Relaxed point defects in TaAlO4 (C2/m)

Each is one defect in a periodic cell, named by the atoms that it adds and removes. Nearby atoms may have rearranged, and its site needn't be the most stable one. Unless it was free, the lattice is the bulk crystal's, which may come from another functional.

One O vacancy (Al16O63Ta16, charge +2), loosely relaxed in r2SCAN:
95
Lattice="1.9584 7.557 -6.1525 1.9584 -7.557 -6.1525 -10.1725 0 -6.1456" pbc="T T T"
O -6.187 0 -16.316
Al -4.396 0.001 -16.2
O -4.324 0.001 -14.387
Al -3.955 -1.947 -14.224
Al -3.955 1.948 -14.224
O -5.918 -1.892 -14.118
O 0.142 0.001 -14.144
O -5.918 1.893 -14.118
Ta -6.431 -3.772 -13.915
Ta -6.424 0.001 -13.917
Ta -6.43 3.772 -13.915
O 2.26 0.001 -12.494
O -3.801 -1.959 -12.443
O -3.801 1.96 -12.443
O -6.582 -3.764 -12.114
O -0.48 -1.895 -12.147
O -6.602 0.001 -12.128
O -0.48 1.896 -12.147
O -6.581 3.765 -12.115
Ta -3.97 -5.657 -10.66
Ta 2.142 0 -10.692
Ta -3.97 5.657 -10.659
Ta -3.928 -1.908 -10.641
Ta -3.928 1.908 -10.64
O -4.484 -3.79 -10.45
O 1.646 -1.887 -10.483
O -4.416 0.001 -10.522
O 1.646 1.887 -10.483
O -4.484 3.791 -10.45
Al -6.299 0.001 -10.365
Al -6.424 -3.756 -10.308
Al -0.323 -1.893 -10.343
Al -0.322 1.893 -10.343
Al -6.425 3.757 -10.308
O -6.073 -5.678 -10.076
O -2.181 -5.686 -10.069
O 0.044 -3.78 -10.113
O -6.039 -1.87 -10.077
O -2.141 -1.902 -10.064
O -8.238 0.001 -10.1
O 0.056 0 -10.134
O -6.038 1.872 -10.077
O -2.141 1.904 -10.064
O 0.044 3.78 -10.113
O -6.072 5.678 -10.075
O -2.181 5.687 -10.068
O -8.232 -3.708 -10.01
O -8.232 3.71 -10.01
O -4.112 -5.693 -8.41
O -0.231 -5.675 -8.375
O 1.968 -3.791 -8.388
O -4.071 -1.885 -8.403
O -0.205 -1.889 -8.371
O -6.253 0.001 -8.394
O 1.996 0 -8.438
O -4.071 1.886 -8.403
O -0.205 1.89 -8.371
O 1.968 3.793 -8.388
O -4.113 5.694 -8.41
O -0.23 5.676 -8.375
O -6.312 -3.737 -8.331
O -6.312 3.737 -8.331
Ta -8.344 0.002 -8.212
Al 0.155 0.001 -8.199
Al 0.147 -3.779 -8.128
Al -5.87 -1.887 -8.099
Al -5.869 1.888 -8.1
Al 0.147 3.781 -8.128
O -1.798 -3.781 -7.991
O -1.789 0.001 -8.011
O -1.797 3.783 -7.991
Ta -2.311 -5.665 -7.795
Ta -2.275 -1.886 -7.794
O -7.911 -1.81 -7.788
O -7.915 1.811 -7.786
Ta -2.275 1.888 -7.793
Ta -2.311 5.666 -7.795
O 0.288 0.001 -6.383
O 0.304 -3.772 -6.316
O -5.739 -1.898 -6.305
O -5.739 1.899 -6.306
O 0.304 3.773 -6.316
O -2.422 -1.883 -5.989
O -2.421 1.883 -5.989
Ta 0.036 0 -4.622
Ta 0.156 -3.78 -4.516
O -6.562 0 -4.471
Ta 0.156 3.78 -4.515
O -0.334 -1.875 -4.32
O -0.333 1.876 -4.319
Al -2.321 -1.917 -4.182
Al -2.321 1.918 -4.182
O -1.929 0.001 -3.987
O -0.007 -0.001 -2.201
Al -1.86 0 -1.989

One O vacancy (Al16O63Ta16), loosely relaxed in r2SCAN:
95
Lattice="1.9584 7.557 -6.1525 1.9584 -7.557 -6.1525 -10.1725 0 -6.1456" pbc="T T T"
Al -4.479 0.002 -16.821
O -6.244 0.001 -16.292
O -4.341 0.001 -14.436
Al -3.971 -1.845 -14.3
Al -3.971 1.846 -14.299
O -5.924 -1.893 -14.168
O -5.924 1.896 -14.168
O 0.153 0.001 -14.129
Ta -6.376 0.001 -13.952
Ta -6.414 -3.761 -13.933
Ta -6.414 3.767 -13.933
O -3.823 -1.905 -12.471
O 2.229 0.001 -12.466
O -3.823 1.906 -12.47
O -6.511 0 -12.151
O -6.56 -3.727 -12.13
O -0.495 -1.891 -12.14
O -0.495 1.892 -12.14
O -6.56 3.727 -12.129
Ta -3.949 -5.66 -10.656
Ta -3.956 -1.887 -10.666
Ta 2.105 0 -10.662
Ta -3.956 1.888 -10.665
Ta -3.949 5.66 -10.657
O -4.458 -3.774 -10.456
O 1.612 -1.894 -10.476
O -4.456 0.001 -10.462
O 1.612 1.895 -10.477
O -4.458 3.775 -10.456
Al -6.409 -3.769 -10.321
Al -0.342 -1.89 -10.329
Al -6.41 0 -10.326
Al -0.341 1.891 -10.329
Al -6.409 3.77 -10.321
O -6.044 -5.675 -10.148
O -2.155 -5.679 -10.051
O 0.029 -3.784 -10.099
O -6.041 -1.877 -10.073
O -2.164 -1.889 -10.062
O -8.214 0.002 -10.132
O 0.023 0.001 -10.103
O -6.042 1.879 -10.073
O -2.164 1.89 -10.062
O 0.029 3.785 -10.099
O -6.043 5.676 -10.148
O -2.155 5.68 -10.051
O -8.231 -3.744 -10.043
O -8.231 3.744 -10.042
O -4.104 -5.691 -8.409
O -6.297 -3.778 -8.358
O 1.968 -3.778 -8.389
O -4.092 -1.877 -8.388
O -0.22 -1.89 -8.356
O 1.99 0.001 -8.424
O -4.091 1.878 -8.388
O -0.22 1.891 -8.356
O -6.299 3.778 -8.358
O 1.967 3.778 -8.389
O -4.104 5.692 -8.409
O -0.22 -5.665 -8.339
O -6.325 0.002 -8.298
O -0.22 5.666 -8.339
Al 0.144 -3.777 -8.122
Al -5.91 -1.893 -8.112
Al 0.162 0.001 -8.136
Al -5.908 1.894 -8.112
Al 0.145 3.778 -8.122
O -1.811 -3.779 -7.979
O -1.799 0.001 -7.989
O -1.811 3.78 -7.979
O -7.887 -1.867 -7.857
O -7.888 1.866 -7.855
Ta -2.307 -5.671 -7.793
Ta -2.299 -1.884 -7.786
Ta -2.298 1.885 -7.786
Ta -2.307 5.673 -7.792
Ta -8.354 -0.005 -7.63
O 0.293 -3.765 -6.31
O -5.738 -1.927 -6.307
O 0.293 0.001 -6.325
O -5.74 1.929 -6.307
O 0.292 3.767 -6.31
O -2.434 -1.873 -5.979
O -2.434 1.873 -5.979
Ta 0.149 -3.77 -4.505
Ta 0.187 0 -4.52
Ta 0.149 3.771 -4.506
O -6.433 0.001 -4.416
O -0.34 -1.881 -4.299
O -0.34 1.882 -4.299
Al -2.29 -1.879 -4.165
Al -2.289 1.881 -4.165
O -1.907 0.001 -3.909
O 0.072 0.001 -2.131
Al -1.799 0.001 -1.965

One O vacancy (Al16O63Ta16, charge -2), loosely relaxed in r2SCAN:
95
Lattice="1.9584 7.557 -6.1525 1.9584 -7.557 -6.1525 -10.1725 0 -6.1456" pbc="T T T"
Al -4.51 -0.002 -16.999
O -6.229 0 -16.296
Al -3.973 -1.834 -14.3
O -4.322 0 -14.339
Al -3.974 1.835 -14.3
O -5.922 -1.891 -14.181
O -5.923 1.893 -14.182
O 0.15 0.001 -14.137
Ta -6.39 -3.789 -13.934
Ta -6.345 0.002 -13.934
Ta -6.39 3.79 -13.935
O -3.812 -1.936 -12.468
O 2.217 0.001 -12.463
O -3.812 1.938 -12.468
O -6.571 -3.737 -12.119
O -0.504 -1.892 -12.137
O -6.539 0 -12.126
O -0.503 1.893 -12.137
O -6.57 3.737 -12.119
Ta -3.964 -5.665 -10.666
Ta -3.964 -1.893 -10.663
Ta -3.964 1.893 -10.663
Ta -3.963 5.665 -10.666
Ta 2.112 0 -10.643
O 1.6 -1.89 -10.474
O -4.449 0.001 -10.475
O 1.601 1.891 -10.473
O -4.459 -3.776 -10.441
O -4.459 3.777 -10.441
Al -6.415 -3.785 -10.324
Al -0.344 -1.887 -10.331
Al -6.422 0.001 -10.312
Al -0.343 1.888 -10.331
Al -6.415 3.786 -10.325
O -6.038 -5.697 -10.144
O -8.234 -3.765 -10.053
O 0.014 -3.782 -10.099
O -6.036 -1.878 -10.083
O -2.166 -1.887 -10.059
O -8.224 0 -10.093
O 0.014 0.001 -10.094
O -6.036 1.879 -10.083
O -2.166 1.888 -10.06
O -8.234 3.766 -10.054
O 0.014 3.783 -10.098
O -6.038 5.699 -10.146
O -2.161 -5.676 -10.048
O -2.161 5.677 -10.049
O -4.102 -5.701 -8.41
O -6.276 -3.795 -8.374
O 1.963 -3.78 -8.412
O -4.092 -1.875 -8.392
O -0.218 -1.89 -8.356
O 1.998 0 -8.433
O -4.091 1.876 -8.392
O -0.218 1.891 -8.355
O -6.276 3.797 -8.375
O 1.963 3.782 -8.411
O -4.102 5.702 -8.411
O -0.222 -5.664 -8.341
O -6.303 0.001 -8.3
O -0.222 5.665 -8.341
Al 0.157 -3.778 -8.118
Al -5.92 -1.897 -8.116
Al 0.18 0.001 -8.129
Al -5.919 1.899 -8.116
Al 0.157 3.779 -8.117
O -1.814 -3.775 -7.986
O -1.797 0.001 -7.992
O -1.814 3.777 -7.986
O -7.842 -1.9 -7.907
O -7.842 1.9 -7.908
Ta -2.302 -5.671 -7.799
Ta -2.294 -1.883 -7.791
Ta -2.293 1.885 -7.791
Ta -2.302 5.672 -7.799
Ta -8.36 0 -7.614
O 0.284 -3.765 -6.312
O -5.71 -1.957 -6.314
O 0.298 0.001 -6.318
O -5.711 1.958 -6.314
O 0.283 3.766 -6.312
O -2.439 -1.872 -5.976
O -2.44 1.872 -5.976
Ta 0.14 -3.775 -4.492
Ta 0.176 0 -4.499
Ta 0.14 3.775 -4.491
O -6.406 0.001 -4.431
O -0.35 -1.88 -4.296
O -0.351 1.88 -4.296
Al -2.297 -1.88 -4.166
Al -2.298 1.881 -4.166
O -1.924 0 -3.91
O 0.051 0 -2.151
Al -1.792 0.001 -1.957

One O vacancy (Al16O63Ta16, charge -1, atomic moments summing to 0.7 μB), loosely relaxed in r2SCAN:
95
Lattice="1.9584 7.557 -6.1525 1.9584 -7.557 -6.1525 -10.1725 0 -6.1456" pbc="T T T"
Al -4.508 0 -16.977
O -6.236 0 -16.291
O -4.333 0 -14.369
Al -3.977 -1.834 -14.305
Al -3.977 1.836 -14.305
O -5.916 -1.89 -14.169
O -5.916 1.891 -14.169
O 0.148 0.001 -14.124
Ta -6.401 -3.787 -13.932
Ta -6.358 0.001 -13.939
Ta -6.401 3.787 -13.932
O -3.816 -1.919 -12.467
O 2.218 0.001 -12.457
O -3.816 1.92 -12.467
O -6.569 -3.72 -12.123
O -0.5 -1.889 -12.137
O -6.518 0 -12.135
O -0.5 1.89 -12.137
O -6.568 3.721 -12.123
Ta -3.954 -5.666 -10.664
Ta -3.959 -1.891 -10.665
Ta -3.96 1.891 -10.665
Ta -3.954 5.666 -10.664
Ta 2.114 0.001 -10.648
O -4.452 -3.777 -10.454
O 1.602 -1.891 -10.474
O -4.447 0 -10.465
O 1.602 1.892 -10.474
O -4.452 3.778 -10.454
Al -6.409 -3.783 -10.326
Al -0.343 -1.888 -10.325
Al -6.413 0.001 -10.312
Al -0.343 1.889 -10.324
Al -6.409 3.784 -10.326
O -6.035 -5.691 -10.149
O -8.231 -3.771 -10.055
O 0.02 -3.782 -10.097
O -6.034 -1.881 -10.081
O -2.165 -1.888 -10.055
O -8.217 0.001 -10.112
O 0.02 0.001 -10.091
O -6.033 1.882 -10.082
O -2.165 1.889 -10.055
O -8.231 3.773 -10.055
O 0.02 3.783 -10.097
O -6.035 5.692 -10.149
O -2.157 -5.675 -10.043
O -2.157 5.677 -10.044
O -4.102 -5.699 -8.407
O -6.28 -3.799 -8.371
O 1.962 -3.78 -8.402
O -4.095 -1.879 -8.386
O 1.994 0 -8.422
O -4.095 1.88 -8.386
O -6.28 3.8 -8.371
O 1.962 3.782 -8.402
O -4.102 5.7 -8.407
O -0.226 -5.664 -8.335
O -0.221 -1.89 -8.349
O -6.316 0 -8.299
O -0.221 1.891 -8.349
O -0.226 5.665 -8.335
Al 0.153 -3.778 -8.115
Al -5.927 -1.899 -8.116
Al 0.171 0.001 -8.122
Al -5.927 1.9 -8.116
Al 0.153 3.779 -8.115
O -1.816 -3.777 -7.974
O -1.802 0.001 -7.982
O -1.816 3.778 -7.974
O -7.843 -1.918 -7.894
O -7.842 1.919 -7.895
Ta -2.311 -5.67 -7.793
Ta -2.306 -1.884 -7.786
Ta -2.305 1.886 -7.786
Ta -2.311 5.672 -7.793
Ta -8.371 0.002 -7.614
O 0.285 -3.766 -6.305
O -5.72 -1.944 -6.309
O 0.291 0.001 -6.309
O -5.72 1.946 -6.309
O 0.285 3.768 -6.305
O -2.441 -1.874 -5.977
O -2.441 1.874 -5.977
Ta 0.149 -3.774 -4.493
Ta 0.184 0.001 -4.492
Ta 0.149 3.773 -4.493
O -6.414 0 -4.436
O -0.349 -1.883 -4.302
O -0.349 1.885 -4.301
Al -2.294 -1.881 -4.162
Al -2.294 1.882 -4.162
O -1.923 0.001 -3.91
O 0.045 0 -2.158
Al -1.794 0.001 -1.958
